Relaxed structures from a DFT study of one Ne atom in amorphous SiO2

They can include metastable forms, forms that only their symmetry keeps from distorting, and reference structures, such as a clean host or a free molecule. Many lattices were held, and may come from another functional. Learned potentials proposed many of the starting structures, and made any amorphous part.

A cell of the film with one added Ne (1 Ne, 72 O and 36 Si atoms), relaxed in r2SCAN+rVV10:
109
Lattice="11.3752 -0.1831 0.0838 -0.1831 11.777 0.3769 0.0838 0.3769 11.9592" pbc="T T T"
O 2.435 0.176 0.277
Si 6.569 1.87 0.273
Si 2.948 10.499 0.488
Si 1.821 1.614 0.702
O 10.869 10.838 0.68
O 5.275 1.676 1.227
O 7.767 2.421 1.186
Si 3.94 5.632 1.321
O 0.383 1.675 1.432
O 4.554 4.174 1.62
O 2.808 2.267 1.797
Si 9.661 5.684 1.758
O 5.023 6.663 1.91
O 3.508 9.977 1.892
O 2.488 5.833 1.985
O 9.083 9.686 2.023
Si 4.333 2.657 2.11
O 11.23 5.525 2.123
Si 10.566 10.299 2.186
O 8.823 4.456 2.392
O 9.106 7.048 2.367
O 6.837 8.425 2.479
Si 8.334 2.936 2.598
O 0.23 9.338 2.577
Si 8.425 8.429 2.765
Si 10.984 1.264 2.909
O 9.551 1.956 2.93
Si 1.191 5.861 2.941
Si 5.663 7.499 3.104
O 10.618 11.433 3.349
Si 3.728 9.777 3.459
O 4.659 2.55 3.695
O 7.25 2.817 3.797
O 1.169 7.24 3.795
O 4.526 8.413 3.776
O 1.301 4.606 3.965
Si 0.922 8.831 3.959
O 4.624 11.01 3.998
O 0.414 2.092 4.074
O 2.301 9.65 4.195
O 6.279 6.555 4.262
O 8.751 8.633 4.325
Si 5.948 2.381 4.671
Si 0.411 3.548 4.797
O 10.279 3.971 5.002
O 7.091 10.498 5.058
O 5.991 0.867 5.235
O 0.008 9.153 5.232
O 8.593 6.018 5.346
Si 5.603 11.087 5.287
Si 8.04 9.316 5.592
Ne 3.492 5.836 5.745
Si 7.106 6.619 5.652
O 5.865 3.274 6.018
Si 9.43 4.835 6.069
O 0.987 3.341 6.29
O 7.175 8.117 6.267
O 4.962 10.131 6.423
O 9.201 9.835 6.575
Si 10.754 9.392 6.733
O 8.34 3.875 6.788
O 6.413 5.697 6.776
Si 6.754 4.133 7.057
O 10.453 5.49 7.128
O 2.706 11.084 7.154
O 0.112 10.85 7.295
O 2.967 8.462 7.389
Si 3.751 9.895 7.449
Si 0.665 2.581 7.662
O 10.855 8.105 7.696
O 1.571 1.26 7.804
O 10.474 1.897 7.871
Si 1.409 11.439 8.05
O 1.333 6.471 8.052
Si 11.099 6.572 8.135
O 6.482 3.853 8.614
Si 2.523 7.434 8.583
O 0.941 3.564 8.921
O 4.321 10 8.935
O 3.856 6.694 9.126
Si 9.975 1.258 9.277
O 8.391 0.945 9.368
O 1.612 10.749 9.499
O 10.355 6.446 9.563
O 1.842 8.179 9.86
O 10.58 11.651 9.967
Si 6.882 4.474 10.06
O 6.484 10.695 10.126
O 8.494 4.697 10.205
O 6.123 5.895 10.274
Si 5.076 9.947 10.336
Si 0.402 3.384 10.447
Si 4.801 6.819 10.449
O 10.484 2.209 10.491
Si 1.254 9.524 10.493
Si 9.838 5.464 10.732
O 5.226 8.373 10.73
Si 7.53 11.685 10.824
O 11.02 9.287 10.854
O 6.36 3.366 11.11
O 11.135 4.554 11.103
Si 10.286 10.685 11.242
O 1.661 2.871 11.322
O 8.682 10.692 11.395
O 4.272 10.848 11.414
O 7.033 0.81 11.599
O 3.925 6.272 11.695
O 1.96 9.792 11.916
O 9.494 6.196 12.123

A cell of the film with one added Ne (1 Ne, 72 O and 36 Si atoms), relaxed in r2SCAN+rVV10:
109
Lattice="11.3752 -0.1831 0.0838 -0.1831 11.777 0.3769 0.0838 0.3769 11.9592" pbc="T T T"
O 2.431 0.173 0.279
Si 6.57 1.874 0.273
Si 2.944 10.497 0.488
Si 1.821 1.614 0.701
O 10.867 10.839 0.676
O 5.274 1.679 1.223
O 7.765 2.424 1.189
Si 3.94 5.635 1.319
O 0.381 1.681 1.427
O 4.549 4.176 1.618
O 2.808 2.264 1.798
Si 9.664 5.686 1.759
O 5.022 6.664 1.909
O 3.505 9.975 1.891
O 2.487 5.837 1.981
O 9.086 9.688 2.022
Si 4.332 2.659 2.109
O 11.231 5.519 2.126
Si 10.568 10.304 2.184
O 8.819 4.462 2.39
O 9.116 7.053 2.37
O 6.843 8.422 2.474
Si 8.334 2.941 2.599
O 0.235 9.347 2.578
Si 8.43 8.431 2.765
Si 10.985 1.27 2.906
O 9.552 1.963 2.931
Si 1.193 5.863 2.941
Si 5.667 7.5 3.101
O 10.617 11.439 3.345
Si 3.731 9.778 3.458
O 4.661 2.552 3.693
O 7.252 2.822 3.8
O 1.167 7.243 3.792
O 4.535 8.418 3.774
O 1.309 4.612 3.97
Si 0.924 8.835 3.959
O 4.625 11.013 3.994
O 0.418 2.098 4.069
O 2.306 9.648 4.198
O 6.284 6.555 4.257
O 8.752 8.638 4.324
Si 5.949 2.383 4.671
Si 0.414 3.552 4.797
O 10.283 3.977 4.999
O 7.091 10.502 5.059
O 5.991 0.869 5.233
O 0.009 9.156 5.232
O 8.596 6.024 5.348
Si 5.604 11.089 5.284
Si 7.107 6.621 5.649
Si 8.039 9.319 5.592
O 5.865 3.273 6.019
Si 9.432 4.837 6.068
O 0.986 3.341 6.29
O 7.171 8.12 6.263
O 4.96 10.135 6.419
O 9.2 9.833 6.577
Si 10.754 9.391 6.734
O 8.34 3.877 6.782
O 6.412 5.698 6.771
Si 6.755 4.135 7.055
O 10.454 5.488 7.132
O 2.704 11.086 7.155
O 0.111 10.849 7.297
O 2.969 8.464 7.386
Si 3.751 9.898 7.447
Si 0.664 2.583 7.663
O 10.856 8.102 7.695
O 1.569 1.261 7.806
O 10.473 1.899 7.871
O 1.34 6.471 8.044
Si 11.106 6.57 8.134
Si 1.407 11.44 8.052
O 6.488 3.858 8.613
Si 2.525 7.437 8.58
O 0.938 3.566 8.922
O 4.321 10.001 8.933
O 3.86 6.699 9.126
Si 9.974 1.258 9.276
Ne 8.079 8.295 9.262
O 8.389 0.948 9.368
O 1.611 10.749 9.501
O 10.375 6.441 9.568
O 1.84 8.18 9.856
O 10.575 11.647 9.963
Si 6.887 4.48 10.06
O 6.478 10.706 10.124
O 8.498 4.706 10.203
O 6.126 5.9 10.274
Si 5.074 9.951 10.335
Si 0.403 3.382 10.449
Si 4.804 6.824 10.448
O 10.487 2.204 10.492
Si 1.25 9.523 10.492
Si 9.844 5.465 10.734
O 5.227 8.378 10.73
Si 7.528 11.689 10.824
O 11.016 9.285 10.852
O 6.366 3.371 11.109
O 11.134 4.547 11.113
Si 10.283 10.684 11.24
O 1.665 2.87 11.32
O 8.678 10.691 11.393
O 4.267 10.849 11.413
O 7.035 0.814 11.601
O 3.927 6.276 11.693
O 1.956 9.79 11.916
O 9.5 6.202 12.123

A cell of the film with one added Ne (1 Ne, 72 O and 36 Si atoms), relaxed in r2SCAN+rVV10:
109
Lattice="11.3752 -0.1831 0.0838 -0.1831 11.777 0.3769 0.0838 0.3769 11.9592" pbc="T T T"
O 2.439 0.183 0.266
Si 6.567 1.875 0.267
Si 2.948 10.504 0.486
Si 1.823 1.62 0.695
O 10.867 10.846 0.674
O 5.272 1.68 1.218
O 7.764 2.422 1.183
Si 3.941 5.637 1.316
O 0.385 1.68 1.424
O 4.555 4.18 1.62
O 2.808 2.273 1.791
Si 9.66 5.687 1.753
O 5.019 6.671 1.906
O 3.497 9.986 1.895
O 2.486 5.837 1.975
O 9.086 9.691 2.019
Si 4.333 2.662 2.105
O 11.229 5.523 2.118
Si 10.567 10.307 2.18
O 8.818 4.463 2.386
O 9.112 7.054 2.362
O 6.841 8.427 2.471
Si 8.333 2.941 2.594
O 0.234 9.349 2.573
Si 8.428 8.433 2.76
Si 10.986 1.271 2.902
O 9.554 1.965 2.923
Si 1.19 5.865 2.933
Si 5.664 7.506 3.098
O 10.617 11.441 3.344
Si 3.726 9.784 3.46
O 4.661 2.549 3.689
O 7.252 2.821 3.795
O 1.165 7.245 3.785
O 4.532 8.423 3.772
O 1.305 4.614 3.963
Si 0.922 8.836 3.955
O 4.62 11.018 3.999
O 0.417 2.1 4.066
O 2.302 9.649 4.2
O 6.281 6.561 4.255
O 8.749 8.637 4.321
Si 5.95 2.382 4.667
Si 0.412 3.555 4.791
O 10.281 3.978 4.996
O 7.088 10.5 5.053
O 5.994 0.87 5.233
O 0.004 9.157 5.226
O 8.592 6.023 5.341
Si 5.603 11.09 5.285
Si 7.105 6.622 5.646
Si 8.038 9.319 5.588
O 5.864 3.274 6.014
Si 9.431 4.84 6.064
O 0.987 3.347 6.284
O 7.173 8.12 6.263
O 4.963 10.136 6.424
O 9.199 9.839 6.57
Si 10.752 9.397 6.727
O 8.34 3.88 6.782
O 6.409 5.698 6.767
Si 6.753 4.136 7.051
O 10.452 5.495 7.125
O 2.705 11.089 7.15
O 0.112 10.854 7.289
O 2.968 8.467 7.386
Si 3.75 9.901 7.447
Si 0.665 2.588 7.656
O 10.854 8.111 7.691
O 1.569 1.266 7.795
O 10.473 1.905 7.866
O 1.332 6.477 8.048
Si 1.407 11.445 8.044
Si 11.098 6.578 8.13
O 6.482 3.855 8.608
Si 2.521 7.44 8.581
O 0.943 3.569 8.915
O 4.315 10.008 8.936
O 3.854 6.698 9.124
Si 9.974 1.266 9.272
O 8.39 0.954 9.362
Ne 4.219 1.621 9.539
O 1.611 10.758 9.495
O 10.354 6.453 9.559
O 1.84 8.187 9.856
O 10.578 11.657 9.961
Si 6.884 4.478 10.054
O 6.482 10.704 10.115
O 8.496 4.701 10.197
O 6.125 5.9 10.265
Si 5.077 9.95 10.333
Si 0.404 3.39 10.441
Si 4.804 6.822 10.442
O 10.485 2.215 10.486
Si 1.252 9.532 10.489
Si 9.838 5.469 10.726
O 5.232 8.375 10.72
O 11.018 9.294 10.848
Si 7.528 11.692 10.816
O 6.362 3.374 11.106
O 11.136 4.561 11.097
Si 10.284 10.693 11.236
O 1.663 2.879 11.316
O 8.679 10.699 11.388
O 4.279 10.84 11.422
O 7.03 0.816 11.591
O 3.93 6.275 11.69
O 1.957 9.8 11.912
O 9.493 6.2 12.118

A cell of the film with one added Ne (1 Ne, 72 O and 36 Si atoms), relaxed in r2SCAN+rVV10:
109
Lattice="11.3752 -0.1831 0.0838 -0.1831 11.777 0.3769 0.0838 0.3769 11.9592" pbc="T T T"
O 2.443 0.181 0.268
Si 6.567 1.872 0.271
Si 2.95 10.502 0.484
Si 1.83 1.617 0.701
O 10.863 10.842 0.682
O 5.276 1.676 1.227
O 7.763 2.43 1.18
Si 3.937 5.633 1.319
O 0.393 1.669 1.429
O 4.552 4.176 1.621
O 2.813 2.264 1.803
Si 9.658 5.691 1.754
O 5.018 6.666 1.906
O 3.505 9.978 1.889
O 2.483 5.832 1.981
O 9.073 9.7 2.031
Si 4.337 2.659 2.112
O 11.225 5.518 2.124
Si 10.558 10.31 2.19
O 8.805 4.474 2.389
O 9.115 7.063 2.356
O 6.836 8.424 2.478
Si 8.334 2.947 2.59
O 0.222 9.349 2.579
Si 8.424 8.434 2.765
Si 10.989 1.273 2.904
O 9.567 1.984 2.903
Si 1.187 5.862 2.938
Si 5.66 7.499 3.1
O 10.606 11.444 3.352
Si 3.725 9.777 3.456
O 4.667 2.551 3.696
O 7.259 2.811 3.795
O 1.161 7.244 3.786
O 4.525 8.414 3.773
O 1.302 4.613 3.97
Si 0.917 8.835 3.957
O 4.62 11.009 3.996
O 0.417 2.097 4.072
O 2.298 9.649 4.193
O 6.275 6.552 4.256
O 8.749 8.626 4.326
Si 5.957 2.375 4.669
Si 0.411 3.551 4.799
O 10.278 3.969 5.002
O 7.086 10.487 5.055
O 5.995 0.861 5.23
O 0.005 9.156 5.232
O 8.587 6.013 5.341
Si 5.601 11.081 5.284
Ne 9.056 0.954 5.592
Si 7.1 6.612 5.647
Si 8.035 9.307 5.593
O 5.876 3.261 6.019
Si 9.431 4.837 6.068
O 0.987 3.344 6.292
O 7.167 8.109 6.265
O 4.957 10.129 6.422
O 9.194 9.822 6.579
Si 10.751 9.394 6.733
O 8.345 3.879 6.796
O 6.405 5.688 6.768
Si 6.757 4.129 7.057
O 10.456 5.501 7.119
O 2.699 11.08 7.148
O 0.103 10.86 7.289
O 2.965 8.46 7.391
Si 3.747 9.894 7.447
Si 0.671 2.586 7.666
O 10.867 8.112 7.701
O 1.573 1.261 7.803
O 10.479 1.907 7.884
Si 1.403 11.44 8.045
O 1.333 6.468 8.055
Si 11.101 6.575 8.133
O 6.482 3.853 8.614
Si 2.522 7.434 8.586
O 0.951 3.566 8.925
O 4.318 10.004 8.933
O 3.857 6.695 9.127
Si 9.98 1.264 9.287
O 8.395 0.953 9.374
O 1.607 10.746 9.491
O 10.349 6.447 9.557
O 1.84 8.178 9.862
O 10.58 11.652 9.971
Si 6.882 4.474 10.06
O 6.484 10.701 10.119
O 8.494 4.694 10.206
O 6.125 5.897 10.274
Si 5.078 9.949 10.332
Si 4.803 6.821 10.448
O 10.495 2.21 10.502
Si 0.411 3.39 10.451
Si 1.251 9.524 10.491
Si 9.837 5.465 10.729
O 5.229 8.375 10.725
Si 7.53 11.688 10.823
O 11.018 9.287 10.857
O 6.354 3.366 11.107
O 11.138 4.56 11.1
Si 10.284 10.686 11.244
O 1.671 2.884 11.328
O 8.679 10.691 11.394
O 4.276 10.848 11.413
O 7.032 0.811 11.599
O 3.926 6.273 11.693
O 1.959 9.798 11.912
O 9.495 6.201 12.118

A cell of the film with one added Ne (1 Ne, 72 O and 36 Si atoms), relaxed in r2SCAN+rVV10:
109
Lattice="11.3752 -0.1831 0.0838 -0.1831 11.777 0.3769 0.0838 0.3769 11.9592" pbc="T T T"
O 2.406 0.168 0.284
Si 6.531 1.87 0.274
Si 2.921 10.493 0.49
Si 1.791 1.608 0.703
O 10.856 10.834 0.683
O 5.235 1.663 1.221
O 7.707 2.464 1.186
Si 3.923 5.632 1.319
O 0.348 1.677 1.422
O 4.517 4.162 1.586
O 2.773 2.259 1.805
Si 9.655 5.679 1.776
O 5.037 6.635 1.899
O 3.493 9.968 1.887
O 2.486 5.848 2.01
O 9.084 9.67 2.025
Si 4.3 2.655 2.101
O 11.228 5.523 2.131
Si 10.561 10.295 2.19
O 8.823 4.449 2.411
O 9.103 7.039 2.4
O 6.834 8.417 2.48
Si 8.301 2.938 2.6
O 0.233 9.344 2.588
Si 8.42 8.424 2.778
Si 10.943 1.264 2.896
O 9.494 1.921 2.901
Si 1.183 5.867 2.957
Si 5.661 7.482 3.095
Si 3.729 9.76 3.45
O 10.606 11.431 3.351
O 4.641 2.575 3.684
O 7.23 2.82 3.811
O 1.149 7.243 3.813
O 4.51 8.384 3.756
O 1.291 4.612 3.983
Si 0.92 8.837 3.973
O 4.651 10.981 3.967
O 0.351 2.118 4.057
O 2.308 9.643 4.204
O 6.276 6.547 4.26
O 8.734 8.651 4.336
Ne 2.63 0.751 4.501
Si 5.918 2.389 4.671
Si 0.379 3.559 4.798
O 10.254 3.995 5
O 7.089 10.526 5.096
O 5.935 0.873 5.229
O 0.005 9.17 5.243
Si 5.587 11.087 5.285
O 8.58 6.043 5.374
Si 8.025 9.325 5.608
Si 7.085 6.628 5.659
O 5.835 3.278 6.021
Si 9.408 4.845 6.08
O 0.952 3.326 6.287
O 7.14 8.13 6.266
O 4.922 10.127 6.403
O 9.189 9.822 6.597
Si 10.744 9.385 6.748
O 8.311 3.88 6.781
O 6.384 5.703 6.775
Si 6.726 4.14 7.056
O 10.434 5.474 7.151
O 2.686 11.076 7.188
O 0.096 10.84 7.323
O 2.942 8.452 7.387
Si 3.731 9.883 7.449
Si 0.635 2.576 7.665
O 10.845 8.09 7.7
O 1.546 1.259 7.814
O 10.445 1.889 7.876
O 1.315 6.457 8.07
Si 1.389 11.437 8.077
Si 11.081 6.56 8.151
O 6.462 3.862 8.613
Si 2.502 7.431 8.588
O 0.908 3.563 8.922
O 4.323 9.975 8.928
O 3.839 6.698 9.131
Si 9.949 1.252 9.284
O 8.365 0.942 9.38
O 1.595 10.758 9.531
O 10.332 6.441 9.578
O 1.82 8.182 9.86
O 10.553 11.644 9.972
Si 6.854 4.471 10.067
O 6.461 10.697 10.142
O 8.465 4.697 10.227
O 6.094 5.89 10.291
Si 5.056 9.942 10.34
O 10.461 2.202 10.497
Si 0.377 3.379 10.451
Si 4.777 6.822 10.457
Si 1.23 9.519 10.507
Si 9.813 5.46 10.748
O 5.21 8.372 10.744
Si 7.509 11.684 10.84
O 10.995 9.28 10.861
O 6.319 3.349 11.094
O 11.109 4.546 11.114
Si 10.264 10.681 11.249
O 1.64 2.865 11.32
O 8.661 10.689 11.409
O 4.234 10.846 11.403
O 7.02 0.808 11.62
O 3.886 6.287 11.698
O 1.932 9.778 11.933
O 9.479 6.195 12.142

A cell of the film with one added Ne (1 Ne, 72 O and 36 Si atoms), relaxed in r2SCAN+rVV10:
109
Lattice="11.3752 -0.1831 0.0838 -0.1831 11.777 0.3769 0.0838 0.3769 11.9592" pbc="T T T"
O 2.473 0.181 0.259
Si 6.594 1.861 0.27
Si 2.977 10.499 0.48
Si 1.858 1.613 0.701
O 10.888 10.834 0.682
O 5.305 1.669 1.23
O 7.796 2.41 1.177
Si 3.961 5.623 1.313
O 0.422 1.658 1.431
O 4.581 4.169 1.621
Si 9.682 5.681 1.748
O 2.841 2.259 1.804
O 5.035 6.663 1.902
O 3.52 9.976 1.89
O 2.505 5.818 1.971
O 9.097 9.691 2.029
Si 4.365 2.653 2.114
O 11.248 5.503 2.119
Si 10.581 10.302 2.189
O 8.825 4.465 2.379
O 9.144 7.053 2.354
O 6.862 8.409 2.474
Si 8.361 2.936 2.586
O 0.246 9.34 2.578
Si 8.449 8.423 2.762
Si 11.016 1.263 2.906
O 9.597 1.979 2.907
Si 1.211 5.849 2.932
Si 5.681 7.492 3.097
O 10.63 11.435 3.353
Si 3.745 9.772 3.455
O 4.694 2.546 3.698
O 7.285 2.801 3.79
O 1.186 7.232 3.778
O 4.55 8.412 3.769
O 1.329 4.601 3.966
Si 0.94 8.822 3.954
O 4.639 11.004 3.998
O 0.444 2.087 4.075
O 2.32 9.637 4.194
O 6.288 6.542 4.255
O 8.773 8.616 4.323
Si 5.986 2.365 4.668
Si 0.437 3.543 4.797
O 10.304 3.965 4.997
O 7.108 10.475 5.048
O 6.022 0.851 5.227
O 0.025 9.136 5.23
O 8.602 6 5.327
Si 5.625 11.072 5.282
Ne 9.052 0.975 5.622
Si 7.118 6.601 5.642
Si 8.057 9.296 5.589
O 5.912 3.25 6.019
Si 9.456 4.836 6.06
O 1.009 3.341 6.292
O 7.19 8.098 6.261
O 4.985 10.121 6.423
O 9.216 9.812 6.575
Si 10.775 9.391 6.728
O 8.378 3.878 6.8
O 6.429 5.678 6.767
Si 6.788 4.12 7.058
O 10.481 5.516 7.102
O 2.725 11.074 7.138
O 0.126 10.866 7.268
O 2.991 8.455 7.392
Si 3.772 9.889 7.446
Si 0.698 2.58 7.665
O 10.9 8.12 7.711
O 1.602 1.255 7.797
O 10.507 1.901 7.885
Si 1.427 11.435 8.031
O 1.357 6.464 8.053
Si 11.126 6.578 8.129
O 6.511 3.84 8.614
Si 2.547 7.426 8.585
O 0.981 3.559 8.925
O 4.339 10.005 8.934
O 3.882 6.684 9.122
Si 10.009 1.258 9.289
O 8.424 0.947 9.375
O 10.369 6.439 9.549
O 1.625 10.731 9.474
O 1.869 8.168 9.865
O 10.608 11.646 9.972
Si 6.909 4.464 10.059
O 6.512 10.691 10.113
O 8.521 4.684 10.206
O 6.152 5.887 10.268
Si 5.105 9.942 10.329
Si 4.83 6.811 10.442
O 10.524 2.205 10.503
Si 0.439 3.386 10.45
Si 1.275 9.518 10.484
Si 9.862 5.459 10.724
O 5.254 8.366 10.718
Si 7.556 11.679 10.82
O 11.044 9.279 10.855
O 6.381 3.358 11.109
O 11.165 4.558 11.095
Si 10.311 10.678 11.244
O 1.698 2.885 11.332
O 8.705 10.684 11.392
O 4.309 10.838 11.416
O 7.052 0.8 11.595
O 3.953 6.261 11.687
O 1.985 9.801 11.902
O 9.52 6.196 12.113

A cell of the film with one added Ne (1 Ne, 72 O and 36 Si atoms), relaxed in r2SCAN+rVV10:
109
Lattice="11.7281 0.0129 -0.0083 0.0129 11.4017 0.174 -0.0083 0.174 11.5722" pbc="T T T"
Si 3.397 1.827 0.227
Si 11.466 8.779 0.22
Si 2.357 10.304 0.248
O 2.464 0.517 0.265
O 3.64 5.276 0.402
Si 5.245 5.381 0.514
O 0.79 9.956 0.504
O 8.784 6.439 0.84
O 7.843 11.149 0.936
O 11.366 3.278 1.023
O 3.216 9.464 1.349
O 10.856 8.033 1.535
O 5.851 9.441 1.53
O 3.83 2.442 1.67
Si 9.36 7.492 1.929
Si 7.335 9.972 1.924
O 8.356 8.742 2.034
O 5.476 5.639 2.099
Si 4.473 9.836 2.297
Si 0.068 3.671 2.53
O 4.371 11.418 2.494
Si 4.497 1.511 2.821
O 1.602 3.259 2.776
O 11.645 5.274 2.883
O 6.079 1.769 3.053
O 8.701 1.377 3.325
O 9.48 6.687 3.331
O 7.174 10.67 3.379
O 10.814 2.859 3.481
Si 4.917 5.549 3.631
Si 7.237 0.8 3.682
O 3.839 4.361 3.782
O 4.468 9.269 3.795
Si 2.701 3.232 3.969
Si 10.809 6.058 4.03
O 3.546 1.836 4.093
Si 9.415 2.566 4.171
O 8.325 3.777 4.173
O 4.144 6.823 4.247
O 6.255 5.404 4.52
O 11.51 7.314 4.799
Si 4.111 8.253 4.985
Si 7.31 4.456 5.249
O 10.498 4.99 5.225
O 7.032 0.796 5.277
O 1.822 3.368 5.314
O 2.639 8.644 5.551
Ne 0.658 0.502 5.659
O 9.724 2.122 5.687
O 6.441 3.3 5.974
O 9.608 8.836 5.97
Si 10.926 7.914 6.202
O 5.115 8.335 6.261
O 8.177 5.274 6.356
Si 6.67 1.792 6.491
Si 9.77 5.283 6.663
Si 2.068 3.694 6.862
O 2.261 5.305 6.935
O 0.407 8.68 6.944
O 9.354 11.15 6.893
Si 9.371 1.304 7.035
Si 2.015 8.819 7.034
O 5.324 1.24 7.14
O 10.338 6.714 7.128
O 7.199 9.568 7.133
Si 8.815 9.663 7.118
O 3.393 2.984 7.399
O 7.902 1.776 7.543
Si 5.813 8.864 7.626
O 2.386 10.226 7.739
O 0.846 3.228 7.795
O 10.115 4.204 7.798
O 2.706 7.671 7.98
O 10.5 1.638 8.132
Si 4.375 2.008 8.19
Si 2.238 6.164 8.295
Si 11.115 3.104 8.436
O 4.874 9.903 8.466
O 9.31 9.145 8.577
O 6.143 7.635 8.653
O 0.715 6.241 8.832
O 3.56 0.798 8.894
Si 3.461 10.585 8.911
O 5.319 2.936 9.143
O 3.087 5.382 9.436
O 11.193 3.269 10.032
O 7.895 6.11 9.983
O 8.488 11.203 10.038
Si 6.826 7.338 10.097
Si 8.879 9.623 10.055
O 2.902 10.067 10.347
O 10.435 6.169 10.446
Si 0.268 6.408 10.368
O 7.621 8.703 10.553
O 7.324 2.036 10.704
Si 5.888 2.745 10.657
O 2.693 3.193 10.941
Si 2.63 4.814 10.901
O 0.57 7.901 10.891
O 10.148 9.491 11.027
Si 8.333 0.846 11.107
Si 9.03 5.739 11.075
O 4.863 1.625 11.239
O 1.146 5.357 11.236
O 5.77 6.833 11.226
Si 10.341 3.096 11.399
O 9.107 4.163 11.415
O 9.723 1.597 11.495
O 5.878 4.164 11.475

A cell of the film with one added Ne (1 Ne, 72 O and 36 Si atoms), relaxed in r2SCAN+rVV10:
109
Lattice="11.7281 0.0129 -0.0083 0.0129 11.4017 0.174 -0.0083 0.174 11.5722" pbc="T T T"
Si 3.402 1.833 0.224
Si 11.47 8.784 0.22
Si 2.359 10.311 0.248
O 2.466 0.524 0.265
O 3.645 5.281 0.399
Si 5.25 5.384 0.511
O 0.793 9.961 0.509
O 8.788 6.444 0.838
O 7.842 11.152 0.932
O 11.373 3.284 1.019
O 3.221 9.47 1.346
O 10.863 8.035 1.534
O 5.856 9.438 1.533
O 3.84 2.451 1.665
Si 9.366 7.495 1.928
Si 7.339 9.974 1.922
O 8.365 8.748 2.034
O 5.482 5.639 2.097
Si 4.478 9.843 2.295
Si 0.075 3.676 2.525
O 4.384 11.426 2.482
Si 4.508 1.518 2.814
O 1.609 3.264 2.774
O 11.652 5.278 2.88
O 6.09 1.775 3.048
O 8.712 1.376 3.322
O 9.484 6.689 3.329
O 7.18 10.674 3.377
O 10.821 2.861 3.474
Si 4.925 5.553 3.629
Si 7.245 0.803 3.678
O 3.842 4.369 3.786
O 4.465 9.284 3.797
Ne 11.177 10.385 3.836
Si 2.708 3.235 3.967
Si 10.814 6.06 4.028
O 3.556 1.841 4.086
Si 9.425 2.564 4.169
O 8.332 3.771 4.178
O 4.157 6.833 4.24
O 6.263 5.405 4.516
O 11.513 7.316 4.798
Si 4.115 8.26 4.982
Si 7.315 4.456 5.249
O 10.503 4.991 5.222
O 7.04 0.801 5.273
O 1.828 3.363 5.314
O 2.641 8.644 5.548
O 9.745 2.114 5.682
O 6.442 3.303 5.973
O 9.606 8.832 5.972
Si 10.928 7.915 6.201
O 5.118 8.341 6.259
O 8.181 5.275 6.355
Si 6.677 1.795 6.488
Si 9.776 5.283 6.661
Si 2.075 3.696 6.861
O 2.264 5.307 6.931
O 0.409 8.681 6.942
O 9.36 11.148 6.893
Si 9.382 1.303 7.032
Si 2.017 8.821 7.031
O 5.333 1.24 7.139
O 10.343 6.714 7.127
O 7.201 9.573 7.135
Si 8.818 9.664 7.119
O 3.401 2.988 7.396
O 7.914 1.781 7.536
Si 5.815 8.868 7.625
O 2.388 10.23 7.734
O 0.854 3.231 7.796
O 10.121 4.202 7.794
O 2.708 7.674 7.978
O 10.508 1.638 8.132
Si 4.382 2.011 8.186
Si 2.242 6.166 8.292
Si 11.121 3.104 8.434
O 4.874 9.905 8.466
O 9.313 9.145 8.578
O 6.147 7.639 8.652
O 0.718 6.245 8.83
O 3.564 0.802 8.889
Si 3.461 10.589 8.908
O 5.326 2.939 9.139
O 3.091 5.385 9.433
O 11.197 3.272 10.03
O 7.901 6.115 9.981
O 8.493 11.207 10.037
Si 6.83 7.342 10.095
Si 8.882 9.626 10.056
O 2.898 10.075 10.344
O 10.44 6.175 10.445
Si 0.273 6.415 10.366
O 7.624 8.708 10.554
O 7.329 2.04 10.701
Si 5.893 2.749 10.653
O 2.696 3.198 10.939
Si 2.634 4.82 10.898
O 0.573 7.909 10.886
O 10.152 9.495 11.027
Si 8.336 0.85 11.105
Si 9.035 5.743 11.074
O 4.866 1.629 11.233
O 1.152 5.365 11.235
O 5.774 6.837 11.225
Si 10.346 3.099 11.397
O 9.112 4.168 11.414
O 9.727 1.601 11.494
O 5.882 4.167 11.471
